Relaxed structures: P-3m1 MgCl2(0001) on I41/amd CaCrO4(100)

4 cells of MgCl2(0001) on 1 of CaCrO4(100), with [1-100] along [001]; the film is strained by −0.1% and −0.2% in the plane and −0.2% along its normal. The learned potential PET-MAD placed the film on the substrate, for up to three pairs of terminations. DFT then relaxed up to 6 Å on each side of the interface, with the rest of the substrate held and the rest of the film rigid, and the same atoms of each slab alone.

The interface (10 Ca, 32 Cl, 10 Cr, 16 Mg and 40 O atoms), relaxed in r2SCAN+rVV10:
108
Lattice="6.2562 0 0 0 7.2173 0 0 0 53.76" pbc="T T F"
O 2.572 3.602 7.12
O 2.122 7.202 7.12
O 4.175 1.289 8.294
O 0.521 2.297 8.298
O 0.517 4.896 8.307
O 4.177 5.907 8.311
Cr 3.156 7.206 8.35
Cr 1.538 3.598 8.35
Ca 4.638 3.598 8.47
Ca 0.053 7.207 8.47
O 2.506 3.594 9.69
O 2.188 7.212 9.689
O 5.704 0.003 10.698
O 5.249 3.6 10.699
O 3.702 1.297 12.001
O 0.99 2.306 12.008
Ca 3.116 3.607 11.977
Cr 6.25 3.605 11.999
O 0.987 4.906 11.998
O 3.708 5.914 11.998
Ca 1.578 7.215 11.975
Cr 4.701 7.216 11.997
O 5.702 0 13.291
O 5.247 3.609 13.291
O 2.119 0 14.281
O 2.574 3.609 14.281
Ca 0 0 15.591
Cr 3.128 0 15.591
O 4.138 1.309 15.591
O 0.554 2.299 15.591
Cr 1.564 3.609 15.591
Ca 4.692 3.609 15.591
O 0.554 4.918 15.591
O 4.138 5.908 15.591
O 2.119 0 16.9
O 2.574 3.609 16.9
O 5.702 0 17.89
O 5.247 3.609 17.89
Ca 1.571 0.004 19.198
Cr 4.697 0.003 19.183
O 3.703 1.305 19.175
O 0.987 2.312 19.186
Ca 3.116 3.612 19.203
Cr 6.247 3.613 19.187
O 0.986 4.913 19.178
O 3.701 5.92 19.18
O 5.7 0.005 20.484
O 5.243 3.617 20.488
O 2.184 0.018 21.472
O 2.498 3.63 21.482
Ca 0.047 0.024 22.725
Ca 4.634 3.633 22.742
Cr 3.155 0.023 22.805
Cr 1.527 3.632 22.816
O 4.175 1.325 22.854
O 0.507 2.332 22.876
O 0.507 4.933 22.873
O 4.175 5.94 22.864
O 2.119 0.028 24.035
O 2.561 3.633 24.048
Cl 4.668 0.033 26.373
Cl 1.492 1.844 26.417
Cl 4.675 3.642 26.376
Cl 1.492 5.439 26.416
Mg 2.548 0.033 27.734
Mg 2.547 3.642 27.742
Mg 5.697 1.837 27.795
Mg 5.697 5.448 27.794
Cl 3.599 1.838 29.117
Cl 3.599 5.447 29.117
Cl 0.476 0.034 29.16
Cl 0.472 3.642 29.164
Cl 2.556 0.039 32.252
Cl 5.684 1.843 32.252
Cl 2.556 3.647 32.252
Cl 5.684 5.452 32.252
Mg 0.471 0.039 33.619
Mg 3.599 1.843 33.619
Mg 0.471 3.648 33.619
Mg 3.599 5.452 33.619
Cl 4.641 0.038 34.986
Cl 1.513 1.843 34.986
Cl 4.641 3.647 34.986
Cl 1.513 5.451 34.986
Cl 2.556 0.039 38.083
Cl 5.684 1.843 38.083
Cl 2.556 3.647 38.083
Cl 5.684 5.452 38.083
Mg 0.471 0.039 39.45
Mg 3.599 1.843 39.45
Mg 0.471 3.648 39.45
Mg 3.599 5.452 39.45
Cl 4.641 0.038 40.817
Cl 1.513 1.843 40.817
Cl 4.641 3.647 40.817
Cl 1.513 5.451 40.817
Cl 2.557 0.041 43.883
Cl 5.685 1.845 43.883
Cl 2.557 3.649 43.883
Cl 5.685 5.454 43.883
Mg 0.47 0.042 45.248
Mg 3.598 1.846 45.248
Mg 0.47 3.651 45.248
Mg 3.598 5.455 45.248
Cl 4.642 0.04 46.623
Cl 1.514 1.845 46.623
Cl 4.642 3.649 46.623
Cl 1.514 5.453 46.623

The strained slab of P-3m1 MgCl2(0001) alone (32 Cl and 16 Mg atoms), relaxed in r2SCAN+rVV10:
48
Lattice="6.2562 0 0 0 7.2173 0 0 0 33.6" pbc="T T F"
Cl 4.637 0.043 6.677
Cl 1.509 1.847 6.675
Cl 4.64 3.65 6.677
Cl 1.509 5.454 6.676
Mg 2.551 0.044 8.052
Mg 5.68 1.848 8.054
Mg 2.553 3.652 8.052
Mg 5.679 5.458 8.054
Cl 0.469 0.044 9.421
Cl 3.596 1.847 9.42
Cl 0.469 3.652 9.418
Cl 3.595 5.457 9.419
Cl 2.555 0.043 12.554
Cl 5.683 1.848 12.554
Cl 2.555 3.652 12.554
Cl 5.683 5.456 12.554
Mg 0.47 0.044 13.921
Mg 3.598 1.848 13.921
Mg 0.47 3.653 13.921
Mg 3.598 5.457 13.921
Cl 4.64 0.043 15.288
Cl 1.512 1.847 15.288
Cl 4.64 3.652 15.288
Cl 1.512 5.456 15.288
Cl 2.555 0.043 18.385
Cl 5.683 1.848 18.385
Cl 2.555 3.652 18.385
Cl 5.683 5.456 18.385
Mg 0.47 0.044 19.752
Mg 3.598 1.848 19.752
Mg 0.47 3.653 19.752
Mg 3.598 5.457 19.752
Cl 4.64 0.043 21.119
Cl 1.512 1.847 21.119
Cl 4.64 3.652 21.119
Cl 1.512 5.456 21.119
Cl 2.556 0.045 24.184
Cl 5.684 1.85 24.184
Cl 2.556 3.654 24.184
Cl 5.684 5.458 24.184
Mg 0.469 0.047 25.55
Mg 3.597 1.851 25.55
Mg 0.469 3.655 25.55
Mg 3.597 5.46 25.55
Cl 4.641 0.045 26.925
Cl 1.513 1.849 26.925
Cl 4.641 3.654 26.925
Cl 1.513 5.458 26.925
